Relaxed structures from a DFT study of these cases:
- tricarbonyl(2,3-dimethylbutadiene)ruthenium adsorbed on a full inhibitor layer of trimethoxy(propyl)silane (bound by Si(nPr)(OMe)3 → SiC6H15O3* + ½ H2; 1.9 per nm²) on bare Ru(0001)
- the reaction Ru(dmbd)(CO)3 → C9H9O3Ru* + H* (by C-H scission; Ru(dmbd)(CO)3 = tricarbonyl(2,3-dimethylbutadiene)ruthenium) at a full inhibitor layer of trimethoxy(propyl)silane (bound by Si(nPr)(OMe)3 → SiC6H15O3* + ½ H2; 1.9 per nm²) on bare Ru(0001)
- the reaction [C6H15O3Si]* + Ru(dmbd)(CO)3 → [C6H15O3Si]Ru(dmbd)(CO)2* + CO (Ru(dmbd)(CO)3 = tricarbonyl(2,3-dimethylbutadiene)ruthenium) at a full inhibitor layer of trimethoxy(propyl)silane (bound by Si(nPr)(OMe)3 → SiC6H15O3* + ½ H2; 1.9 per nm²) on bare Ru(0001)
- the reaction Ru(dmbd)(CO)3 → Ru(dmbd)(CO)2* + CO* (Ru(dmbd)(CO)3 = tricarbonyl(2,3-dimethylbutadiene)ruthenium) at a full inhibitor layer of trimethoxy(propyl)silane (bound by Si(nPr)(OMe)3 → SiC6H15O3* + ½ H2; 1.9 per nm²) on bare Ru(0001)
- the reaction Ru(dmbd)(CO)3 → Ru(dmbd)(CO)2* + CO* (Ru(dmbd)(CO)3 = tricarbonyl(2,3-dimethylbutadiene)ruthenium) at a full inhibitor layer of trimethoxy(propyl)silane (bound by Si(nPr)(OMe)3 → SiC6H15O3* + ½ H2; 1.9 per nm²), less one molecule per cell, on bare Ru(0001)

They can include metastable forms and reference structures, such as a clean host or a free molecule. Learned potentials proposed many of the starting structures, and made any amorphous part.

A slab (C27H55O12Ru101Si3), relaxed in r2SCAN+rVV10 with the first 50 atoms held:
198
Lattice="13.485 0 0 -6.7425 11.6784 0 0 0 30" pbc="T T F"
Ru 0 1.557 6
Ru 2.697 1.557 6
Ru 5.394 1.557 6
Ru 8.091 1.557 6
Ru 10.788 1.557 6
Ru -1.349 3.893 6
Ru 1.348 3.893 6
Ru 4.045 3.893 6
Ru 6.742 3.893 6
Ru 9.439 3.893 6
Ru -2.697 6.229 6
Ru 0 6.229 6
Ru 2.697 6.229 6
Ru 5.394 6.229 6
Ru 8.091 6.229 6
Ru -4.046 8.564 6
Ru -1.349 8.564 6
Ru 1.348 8.564 6
Ru 4.045 8.564 6
Ru 6.742 8.564 6
Ru -5.394 10.9 6
Ru -2.697 10.9 6
Ru 0 10.9 6
Ru 2.697 10.9 6
Ru 5.394 10.9 6
Ru 1.348 0.779 8.126
Ru 4.045 0.779 8.126
Ru 6.742 0.779 8.126
Ru 9.439 0.779 8.126
Ru 12.136 0.779 8.126
Ru 0 3.114 8.126
Ru 2.697 3.114 8.126
Ru 5.394 3.114 8.126
Ru 8.091 3.114 8.126
Ru 10.788 3.114 8.126
Ru -1.349 5.45 8.126
Ru 1.348 5.45 8.126
Ru 4.045 5.45 8.126
Ru 6.742 5.45 8.126
Ru 9.439 5.45 8.126
Ru -2.697 7.786 8.126
Ru 0 7.786 8.126
Ru 2.697 7.786 8.126
Ru 5.394 7.786 8.126
Ru 8.091 7.786 8.126
Ru -4.046 10.121 8.126
Ru -1.349 10.121 8.126
Ru 1.348 10.121 8.126
Ru 4.045 10.121 8.126
Ru 6.742 10.121 8.126
Ru -0.001 1.553 10.25
Ru 2.69 1.557 10.245
Ru 5.4 1.554 10.247
Ru 4.043 3.894 10.247
Ru -2.694 6.224 10.244
Ru 5.391 6.228 10.24
Ru -1.349 8.571 10.246
Ru -2.695 10.899 10.25
Ru 8.09 1.555 10.254
Ru 10.789 1.558 10.254
Ru -1.347 3.893 10.251
Ru 1.345 3.897 10.262
Ru 6.74 3.891 10.258
Ru 9.441 3.897 10.253
Ru -0.002 6.223 10.256
Ru 2.697 6.229 10.254
Ru 8.091 6.241 10.256
Ru -4.056 8.566 10.269
Ru 1.347 8.56 10.259
Ru 4.043 8.565 10.252
Ru 6.75 8.564 10.258
Ru -5.391 10.895 10.269
Ru 0.004 10.906 10.253
Ru 2.692 10.9 10.265
Ru 5.391 10.906 10.251
Ru 1.355 0.793 12.282
Ru 4.014 0.798 12.276
Ru 9.469 0.798 12.345
Ru 12.135 0.779 12.271
Ru -0.002 3.086 12.339
Ru 2.722 3.092 12.279
Ru 5.359 3.126 12.304
Ru 8.106 3.143 12.286
Ru 10.768 3.122 12.281
Ru 4.059 5.447 12.286
Ru 6.734 5.418 12.296
Ru 9.426 5.421 12.288
Ru 1.387 5.463 12.342
Ru -2.69 7.792 12.284
Ru -0.006 7.801 12.278
Ru 2.728 7.787 12.284
Ru 5.349 7.783 12.285
Ru -4.019 10.134 12.349
Ru -1.348 10.108 12.271
Ru 1.347 10.087 12.345
Ru 4.053 10.112 12.276
Ru 6.703 10.141 12.343
Ru 6.718 0.802 12.35
Ru -1.372 5.468 12.358
Ru 8.072 7.751 12.374
C 6.465 0.764 14.511
H 5.284 2.606 14.507
C -1.457 5.657 14.528
H 6.64 5.797 14.507
H 5.765 7.323 14.535
H -2.406 7.611 14.491
O 9.435 0.762 14.62
O -0.059 3.14 14.624
O 1.386 5.477 14.637
C 7.929 7.543 14.559
H -0.651 7.674 14.558
O 1.33 10.137 14.621
O 6.709 10.169 14.636
H -1.021 11.642 14.626
O -4.102 10.048 14.651
H 3.357 0.296 14.812
H 7.716 3.272 14.801
H -2.373 5.134 14.827
H 4.773 10.807 14.787
H 0.434 1.167 14.859
H 8.809 6.97 14.882
H 2.945 8.872 14.899
H 3.249 6.253 14.964
C 6.649 6.811 14.969
C -1.52 7.119 14.96
Si 8.018 0.051 15.114
H 11.313 1.438 15.078
H 10.049 2.681 15.09
Si -0.019 4.738 15.122
Si 8.005 9.256 15.142
C 5.969 2.046 15.186
H 1.762 2.296 15.198
H 3.134 4.501 15.214
C 0.688 2.128 15.319
H 1.352 8.195 15.287
C 10.279 1.646 15.363
C 2.621 5.455 15.37
C 1.974 9.089 15.358
C 5.517 10.315 15.42
C -3.5 11.083 15.44
C 7.067 2.984 15.643
H 5.134 9.339 15.728
H -2.515 10.743 15.769
H 5.326 1.798 16.047
H 6.659 3.908 16.057
H 5.732 10.921 16.303
H -4.123 11.318 16.306
H 10.13 1.482 16.433
H 0.422 2.125 16.378
H 7.694 2.515 16.408
H 2.417 5.615 16.43
H 2.104 9.388 16.4
C 6.377 6.62 16.464
C -1.598 7.402 16.462
O 9.456 4.845 16.572
H 5.472 6.022 16.614
H -1.715 8.475 16.645
O 8.23 0.026 16.757
O 0.213 4.637 16.759
O 7.904 9.503 16.777
H -2.45 6.887 16.911
H 7.203 6.102 16.954
H -0.69 7.065 16.97
H 6.239 7.579 16.97
H -1.463 3.425 17.1
H -0.011 10.361 17.322
H 8.87 7.779 17.439
H 6.37 0.4 17.611
C -0.795 4.13 17.613
C 9.207 4.445 17.615
C 0.423 11.326 17.614
C -4.785 8.823 17.725
H -3.81 9.311 17.842
H -1.407 4.944 18.011
H -0.319 3.608 18.447
H 0.818 11.234 18.627
H 8.183 8.84 18.687
O 5.899 2.971 18.857
C 6.983 3.298 19.037
O 9.981 1.09 19.367
C 9.494 2.127 19.354
Ru 8.764 3.895 19.388
H 7.119 6.236 19.826
H 8.899 6.601 19.838
H -2.817 5.754 20.097
C 8.117 5.888 20.068
C 10.523 4.731 20.424
H -2.045 4.155 20.478
C 8.243 5.029 21.214
C 9.517 4.419 21.404
H 6.137 4.953 21.583
C 7.071 4.765 22.112
H 10.622 2.796 22.252
C 9.801 3.46 22.521
H 7.049 3.747 22.498
H 8.938 2.851 22.789
H 7.105 5.447 22.968
H 10.108 4.015 23.413

A slab (C27H55O12Ru101Si3), relaxed in r2SCAN+rVV10 with the first 50 atoms held:
198
Lattice="13.485 0 0 -6.7425 11.6784 0 0 0 30" pbc="T T F"
Ru 0 1.557 6
Ru 2.697 1.557 6
Ru 5.394 1.557 6
Ru 8.091 1.557 6
Ru 10.788 1.557 6
Ru -1.349 3.893 6
Ru 1.348 3.893 6
Ru 4.045 3.893 6
Ru 6.742 3.893 6
Ru 9.439 3.893 6
Ru -2.697 6.229 6
Ru 0 6.229 6
Ru 2.697 6.229 6
Ru 5.394 6.229 6
Ru 8.091 6.229 6
Ru -4.046 8.564 6
Ru -1.349 8.564 6
Ru 1.348 8.564 6
Ru 4.045 8.564 6
Ru 6.742 8.564 6
Ru -5.394 10.9 6
Ru -2.697 10.9 6
Ru 0 10.9 6
Ru 2.697 10.9 6
Ru 5.394 10.9 6
Ru 1.348 0.779 8.126
Ru 4.045 0.779 8.126
Ru 6.742 0.779 8.126
Ru 9.439 0.779 8.126
Ru 12.136 0.779 8.126
Ru 0 3.114 8.126
Ru 2.697 3.114 8.126
Ru 5.394 3.114 8.126
Ru 8.091 3.114 8.126
Ru 10.788 3.114 8.126
Ru -1.349 5.45 8.126
Ru 1.348 5.45 8.126
Ru 4.045 5.45 8.126
Ru 6.742 5.45 8.126
Ru 9.439 5.45 8.126
Ru -2.697 7.786 8.126
Ru 0 7.786 8.126
Ru 2.697 7.786 8.126
Ru 5.394 7.786 8.126
Ru 8.091 7.786 8.126
Ru -4.046 10.121 8.126
Ru -1.349 10.121 8.126
Ru 1.348 10.121 8.126
Ru 4.045 10.121 8.126
Ru 6.742 10.121 8.126
Ru -0.002 1.551 10.25
Ru 2.69 1.557 10.245
Ru 5.402 1.554 10.25
Ru 4.043 3.894 10.246
Ru -2.693 6.225 10.242
Ru 5.392 6.228 10.245
Ru -1.349 8.571 10.248
Ru 4.041 8.565 10.246
Ru 8.09 1.555 10.255
Ru 10.789 1.557 10.256
Ru -1.347 3.893 10.251
Ru 1.346 3.897 10.26
Ru 6.74 3.892 10.258
Ru 9.44 3.895 10.252
Ru -0.002 6.223 10.256
Ru 2.697 6.228 10.254
Ru 8.09 6.24 10.254
Ru -4.058 8.568 10.267
Ru 1.346 8.56 10.257
Ru 6.746 8.564 10.256
Ru -5.39 10.896 10.269
Ru -2.694 10.9 10.25
Ru 0.006 10.909 10.256
Ru 2.692 10.902 10.266
Ru 5.391 10.905 10.25
Ru 1.354 0.793 12.281
Ru 4.016 0.803 12.276
Ru 12.134 0.773 12.272
Ru -0.002 3.083 12.333
Ru 2.725 3.093 12.279
Ru 5.361 3.13 12.3
Ru 8.099 3.142 12.287
Ru 10.768 3.119 12.281
Ru 4.066 5.444 12.291
Ru 6.738 5.423 12.307
Ru 9.427 5.416 12.282
Ru 1.381 5.461 12.34
Ru -2.685 7.795 12.278
Ru -0.003 7.799 12.278
Ru 2.727 7.785 12.282
Ru 5.351 7.779 12.285
Ru -4.013 10.136 12.35
Ru -1.342 10.107 12.274
Ru 1.357 10.083 12.342
Ru 4.056 10.108 12.273
Ru 6.71 10.136 12.344
Ru 6.718 0.8 12.363
Ru 9.465 0.803 12.352
Ru -1.379 5.466 12.363
Ru 8.069 7.751 12.361
C 6.443 0.661 14.523
C -1.488 5.643 14.538
H 6.978 5.654 14.485
C 8.138 7.513 14.534
H -2.301 7.664 14.489
O 9.417 0.789 14.645
H 5.089 2.362 14.623
O -0.067 3.11 14.613
O 1.341 5.459 14.618
H -0.559 7.602 14.618
O 1.41 10.112 14.607
O 6.742 10.102 14.603
H -0.984 11.478 14.599
H 9.163 7.155 14.707
H 5.285 7.536 14.708
O -4.078 10.059 14.656
H 3.333 0.325 14.806
H 0.616 1.187 14.767
H -2.424 5.157 14.849
H 2.872 8.667 14.76
H 7.447 3.262 14.897
H 3.157 6.322 14.941
H 11.146 1.823 15.001
C -1.476 7.103 14.985
Si 8.027 0.014 15.128
Si -0.051 4.707 15.116
Si 8.046 9.221 15.13
H 4.748 9.943 15.104
H 5.406 11.585 15.052
H 3.127 4.574 15.218
C 7.155 6.523 15.165
C 5.838 1.859 15.266
C 0.722 2.132 15.312
H 1.778 2.414 15.314
H 9.667 2.761 15.256
C 10.129 1.779 15.398
C 2.568 5.505 15.358
C 2.039 9.064 15.353
C 5.616 10.558 15.356
C -3.536 11.125 15.448
H 1.312 8.266 15.518
C 5.805 7.085 15.571
C 6.842 2.897 15.739
H -2.562 10.815 15.834
H 7.623 6.058 16.044
H 5.156 6.294 15.954
H 5.264 1.51 16.14
H 6.332 3.766 16.164
H 0.354 2.019 16.334
H 5.9 7.854 16.343
H 2.411 9.447 16.306
H -4.204 11.366 16.278
H 2.352 5.67 16.415
H 5.835 10.505 16.423
H 10.133 1.503 16.454
H 7.511 2.484 16.5
C -1.6 7.362 16.487
O 0.2 4.605 16.747
H -1.686 8.434 16.689
O 7.912 9.433 16.766
O 1.484 11.642 16.77
H -2.489 6.87 16.889
H -0.729 6.98 17.026
H -1.596 3.568 17.066
H 8.414 4.432 17.233
H 0.313 10.01 17.338
H 8.893 7.71 17.41
H -0.468 11.601 17.5
C -0.777 4.056 17.611
C 0.48 11.063 17.591
C -4.742 8.757 17.692
H -3.761 9.239 17.766
H 9.955 5.081 17.945
C 8.925 4.792 18.117
H 6.289 5.151 18.054
H -1.206 4.846 18.233
H -0.312 3.315 18.265
H 6.623 6.838 18.407
H 0.813 11.122 18.628
H 8.266 8.791 18.674
C 6.694 5.823 18.811
O 11.012 1.601 19.101
C 8.129 5.49 19.088
O 6.317 2.097 19.154
C 10.2 2.335 19.441
C 7.291 2.624 19.45
H -2.66 5.5 19.658
H 6.065 5.766 19.698
Ru 8.857 3.594 19.966
C 8.761 5.773 20.335
C 10.124 5.328 20.466
H 8.132 7.535 21.355
H -2.922 5.411 21.454
H 6.996 6.197 21.526
C 8.054 6.449 21.471
C 8.688 3.085 21.799
H 8.521 6.188 22.42
O 8.607 2.823 22.911

A slab (C27H55O12Ru101Si3), relaxed in r2SCAN+rVV10 with the first 50 atoms held:
198
Lattice="13.485 0 0 -6.7425 11.6784 0 0 0 30" pbc="T T F"
Ru 0 1.557 6
Ru 2.697 1.557 6
Ru 5.394 1.557 6
Ru 8.091 1.557 6
Ru 10.788 1.557 6
Ru -1.349 3.893 6
Ru 1.348 3.893 6
Ru 4.045 3.893 6
Ru 6.742 3.893 6
Ru 9.439 3.893 6
Ru -2.697 6.229 6
Ru 0 6.229 6
Ru 2.697 6.229 6
Ru 5.394 6.229 6
Ru 8.091 6.229 6
Ru -4.046 8.564 6
Ru -1.349 8.564 6
Ru 1.348 8.564 6
Ru 4.045 8.564 6
Ru 6.742 8.564 6
Ru -5.394 10.9 6
Ru -2.697 10.9 6
Ru 0 10.9 6
Ru 2.697 10.9 6
Ru 5.394 10.9 6
Ru 1.348 0.779 8.126
Ru 4.045 0.779 8.126
Ru 6.742 0.779 8.126
Ru 9.439 0.779 8.126
Ru 12.136 0.779 8.126
Ru 0 3.114 8.126
Ru 2.697 3.114 8.126
Ru 5.394 3.114 8.126
Ru 8.091 3.114 8.126
Ru 10.788 3.114 8.126
Ru -1.349 5.45 8.126
Ru 1.348 5.45 8.126
Ru 4.045 5.45 8.126
Ru 6.742 5.45 8.126
Ru 9.439 5.45 8.126
Ru -2.697 7.786 8.126
Ru 0 7.786 8.126
Ru 2.697 7.786 8.126
Ru 5.394 7.786 8.126
Ru 8.091 7.786 8.126
Ru -4.046 10.121 8.126
Ru -1.349 10.121 8.126
Ru 1.348 10.121 8.126
Ru 4.045 10.121 8.126
Ru 6.742 10.121 8.126
Ru 0.006 1.551 10.242
Ru 5.401 1.55 10.239
Ru 8.104 1.558 10.204
Ru 10.785 1.556 10.241
Ru 9.431 3.888 10.23
Ru -2.685 6.213 10.237
Ru 2.694 6.214 10.231
Ru 5.374 6.227 10.206
Ru 4.043 8.566 10.242
Ru 2.7 1.561 10.261
Ru -1.361 3.898 10.25
Ru 1.35 3.894 10.269
Ru 4.037 3.898 10.26
Ru 6.749 3.888 10.259
Ru -0.013 6.213 10.284
Ru 8.087 6.243 10.257
Ru -4.054 8.564 10.265
Ru -1.345 8.575 10.272
Ru 1.348 8.558 10.25
Ru 6.752 8.572 10.257
Ru -5.385 10.899 10.269
Ru -2.693 10.906 10.254
Ru 0.015 10.905 10.254
Ru 2.698 10.898 10.254
Ru 5.399 10.891 10.252
Ru 1.365 0.787 12.272
Ru 4.043 0.804 12.276
Ru 6.745 0.772 12.329
Ru 9.455 0.792 12.309
Ru 12.144 0.762 12.257
Ru 0.017 3.075 12.313
Ru 5.38 3.108 12.285
Ru 8.083 3.099 12.337
Ru 4.065 5.448 12.285
Ru 6.716 5.405 12.317
Ru 1.356 5.48 12.347
Ru -2.707 7.822 12.307
Ru 0.007 7.8 12.296
Ru 2.731 7.756 12.251
Ru 5.376 7.775 12.289
Ru -4.022 10.139 12.345
Ru 1.411 10.072 12.325
Ru 4.064 10.104 12.254
Ru -1.314 10.15 12.285
Ru 6.744 10.175 12.345
Ru 2.714 3.13 12.363
Ru 10.804 3.065 12.408
Ru 9.397 5.434 12.413
Ru -1.363 5.452 12.444
Ru 8.012 7.797 12.371
C 7.93 4.664 13.71
C -2.771 6.263 13.833
C -1.603 3.399 14.068
H 5.416 7.976 14.222
H 1.303 7.824 14.3
C 6.46 0.214 14.383
O -2.713 7.385 14.41
H -0.699 10.86 14.359
O -0.5 2.967 14.465
C 1.061 5.688 14.476
H -0.353 7.314 14.548
C 7.595 7.697 14.525
O 9.392 0.797 14.57
H 5.789 3.163 14.574
H 0.184 5.049 14.612
O -3.984 10.009 14.63
H 4.492 11.551 14.583
H 4.545 1.109 14.736
H 2.436 1.252 14.738
O 2.604 3.287 14.74
H 3.821 9.783 14.678
O 1.734 9.987 14.67
O 6.898 10.339 14.689
H -0.14 0.702 14.785
Ru 10.423 4.448 14.838
H 5.912 6.358 14.792
H -1.997 9.494 14.786
O 8.091 4.58 14.93
H 8.235 6.893 14.89
C 0.688 7.113 14.873
C 6.135 7.422 14.905
H 2.913 8.326 15.025
Si 1.358 11.565 15.074
C 10.676 0.595 15.182
C 5.535 1.089 15.216
H 11.198 1.54 15.168
Si 8.103 9.292 15.166
C 2.934 9.401 15.195
C 6.009 2.504 15.431
C -2.783 9.922 15.407
C 2.341 2.074 15.454
Si 2.235 4.742 15.483
C -6.655 11.547 15.45
H 7.088 2.556 15.582
H -2.521 10.92 15.737
H 1.042 0.07 15.931
H 1.337 2.103 15.863
O 3.596 5.573 15.876
H -1.017 5.935 15.901
H 10.556 0.246 16.209
H 5.379 0.643 16.211
C -1.606 5.09 16.208
H 6.065 11.45 16.225
H 3.065 1.942 16.265
H 5.519 2.943 16.297
C 0.792 7.529 16.344
C 5.651 7.896 16.283
H -2.933 9.269 16.263
H 3.009 9.607 16.266
H 4.616 7.594 16.429
H 5.706 8.981 16.38
H -1.01 4.241 16.533
H 0.483 8.569 16.459
H 9.376 2.337 16.583
C 10.137 3.107 16.6
H 5.475 5.075 16.553
O 8.228 0.038 16.71
H 1.821 7.44 16.701
H 11.14 2.759 16.822
O -5.28 9.303 16.805
O 1.602 4.19 16.908
C 4.45 5.128 16.923
C -2.833 5.443 16.862
H 0.167 6.919 16.995
H -4.074 7.225 16.982
H -2.327 7.505 17.002
C 9.745 4.387 17.067
H 6.264 7.465 17.077
H -0.24 10.612 17.139
H 4.155 4.143 17.297
H 7.949 5.568 17.279
C -3.118 6.834 17.329
H 7.711 3.82 17.433
H -4.241 11.038 17.35
C 8.392 4.642 17.647
C 0.614 11.089 17.633
H 4.415 5.833 17.757
C -4.827 10.218 17.777
C 1.498 4.808 18.166
H 2.09 5.725 18.236
H 1.156 10.322 18.193
H 6.978 0.159 18.333
H -5.681 10.646 18.311
H 0.452 5.058 18.376
H -3.141 6.847 18.426
H -4.197 9.686 18.495
H 8.496 4.73 18.735
H 1.846 4.112 18.935

A slab (C18H45O9Ru100Si3), relaxed in r2SCAN+rVV10 with the first 50 atoms held:
175
Lattice="13.485 0 0 -6.7425 11.6784 0 0 0 27.5" pbc="T T F"
Ru 0 1.557 6
Ru 2.697 1.557 6
Ru 5.394 1.557 6
Ru 8.091 1.557 6
Ru 10.788 1.557 6
Ru -1.349 3.893 6
Ru 1.348 3.893 6
Ru 4.045 3.893 6
Ru 6.742 3.893 6
Ru 9.439 3.893 6
Ru -2.697 6.229 6
Ru 0 6.229 6
Ru 2.697 6.229 6
Ru 5.394 6.229 6
Ru 8.091 6.229 6
Ru -4.046 8.564 6
Ru -1.349 8.564 6
Ru 1.348 8.564 6
Ru 4.045 8.564 6
Ru 6.742 8.564 6
Ru -5.394 10.9 6
Ru -2.697 10.9 6
Ru 0 10.9 6
Ru 2.697 10.9 6
Ru 5.394 10.9 6
Ru 1.348 0.779 8.126
Ru 4.045 0.779 8.126
Ru 6.742 0.779 8.126
Ru 9.439 0.779 8.126
Ru 12.136 0.779 8.126
Ru 0 3.114 8.126
Ru 2.697 3.114 8.126
Ru 5.394 3.114 8.126
Ru 8.091 3.114 8.126
Ru 10.788 3.114 8.126
Ru -1.349 5.45 8.126
Ru 1.348 5.45 8.126
Ru 4.045 5.45 8.126
Ru 6.742 5.45 8.126
Ru 9.439 5.45 8.126
Ru -2.697 7.786 8.126
Ru 0 7.786 8.126
Ru 2.697 7.786 8.126
Ru 5.394 7.786 8.126
Ru 8.091 7.786 8.126
Ru -4.046 10.121 8.126
Ru -1.349 10.121 8.126
Ru 1.348 10.121 8.126
Ru 4.045 10.121 8.126
Ru 6.742 10.121 8.126
Ru 8.103 1.55 10.234
Ru 10.783 1.549 10.243
Ru 4.045 3.891 10.245
Ru -2.694 6.223 10.243
Ru 5.39 6.23 10.248
Ru 8.089 6.239 10.247
Ru -1.344 8.571 10.24
Ru 1.345 8.556 10.249
Ru 4.042 8.564 10.249
Ru -2.694 10.902 10.248
Ru 0 1.55 10.255
Ru 2.69 1.556 10.251
Ru 5.388 1.556 10.255
Ru -1.346 3.892 10.253
Ru 1.344 3.898 10.266
Ru 6.735 3.893 10.26
Ru 9.447 3.894 10.253
Ru -0.001 6.223 10.254
Ru 2.694 6.224 10.258
Ru -4.056 8.569 10.262
Ru 6.745 8.564 10.251
Ru -5.391 10.899 10.263
Ru 0.002 10.899 10.26
Ru 2.696 10.911 10.264
Ru 5.392 10.905 10.262
Ru 1.358 0.797 12.286
Ru 4.036 0.805 12.296
Ru 6.747 0.792 12.319
Ru 12.092 0.773 12.283
Ru -0.01 3.077 12.334
Ru 2.73 3.089 12.29
Ru 5.345 3.126 12.297
Ru 8.1 3.138 12.3
Ru 10.779 3.099 12.285
Ru 4.064 5.445 12.292
Ru 6.725 5.437 12.303
Ru 9.432 5.438 12.27
Ru 1.37 5.46 12.343
Ru -2.676 7.789 12.274
Ru -0.015 7.802 12.274
Ru 2.731 7.779 12.283
Ru 5.344 7.789 12.279
Ru -4.01 10.133 12.335
Ru -1.339 10.12 12.277
Ru 1.354 10.066 12.338
Ru 4.05 10.13 12.285
Ru 6.723 10.131 12.341
Ru 9.396 0.794 12.428
Ru -1.378 5.47 12.359
Ru 8.074 7.747 12.355
H 7.003 0.844 14.162
C 8.158 1.063 14.24
H 7.933 3.308 14.237
H 6.802 5.687 14.42
C -1.563 5.608 14.525
C 8.064 7.466 14.526
H -2.514 7.566 14.451
O -0.088 3.133 14.578
O 1.515 9.921 14.649
O -4.01 10.004 14.554
O 6.856 10.119 14.605
O 1.304 5.458 14.666
H 2.879 8.366 14.714
H 1.214 1.551 14.834
H -2.459 5.017 14.761
H 9.006 6.957 14.773
C 8.188 2.443 14.923
H 10.347 2.628 14.942
H 3.287 5.889 14.946
H 5.946 7.134 14.909
H -0.83 7.622 14.888
H -1.991 10.185 14.911
H 5.032 10.998 14.895
C 6.907 6.617 15.042
Si -0.109 4.71 15.125
C -1.74 7.029 15.054
H 1.201 7.94 15.131
Si 8.142 9.179 15.114
H 2.869 4.19 15.217
C 1.972 8.701 15.243
H 5.051 9.256 15.199
H -2.945 11.66 15.173
H -0.476 1.256 15.323
C 0.335 1.989 15.327
C 5.616 10.184 15.323
C -2.937 10.574 15.307
C 2.535 5.221 15.373
Si 1.663 11.373 15.438
H 7.354 2.518 15.637
C 9.494 2.805 15.611
H 9.49 3.859 15.897
O 3.081 11.275 16.249
H 0.595 2.282 16.346
H 2.213 8.85 16.3
H 2.388 5.421 16.435
H -3.036 10.31 16.36
H 5.803 10.371 16.382
H 9.648 2.213 16.516
C 7.053 6.135 16.484
C -2.167 7.129 16.519
H 7.969 5.547 16.595
O 0.456 11.491 16.554
H -3.056 6.52 16.708
O 0.078 4.595 16.765
H 6.211 5.503 16.776
H -2.414 8.157 16.797
O -5.315 9.317 16.758
H -0.307 9.57 16.784
H -5.407 11.411 16.807
H -1.943 4.251 17.182
H -1.369 6.779 17.178
H 7.118 6.98 17.172
C 0.019 10.428 17.381
C -5.364 10.541 17.473
C -0.948 4.111 17.616
C 3.334 11.582 17.603
H 10.933 0.582 17.665
H -0.808 3.044 17.819
H -0.827 10.782 17.973
H 9.217 0.379 18.084
H 0.806 10.096 18.068
H -4.477 10.632 18.105
H 7.238 10.552 18.119
H 3.58 10.664 18.148
H -0.903 4.652 18.563
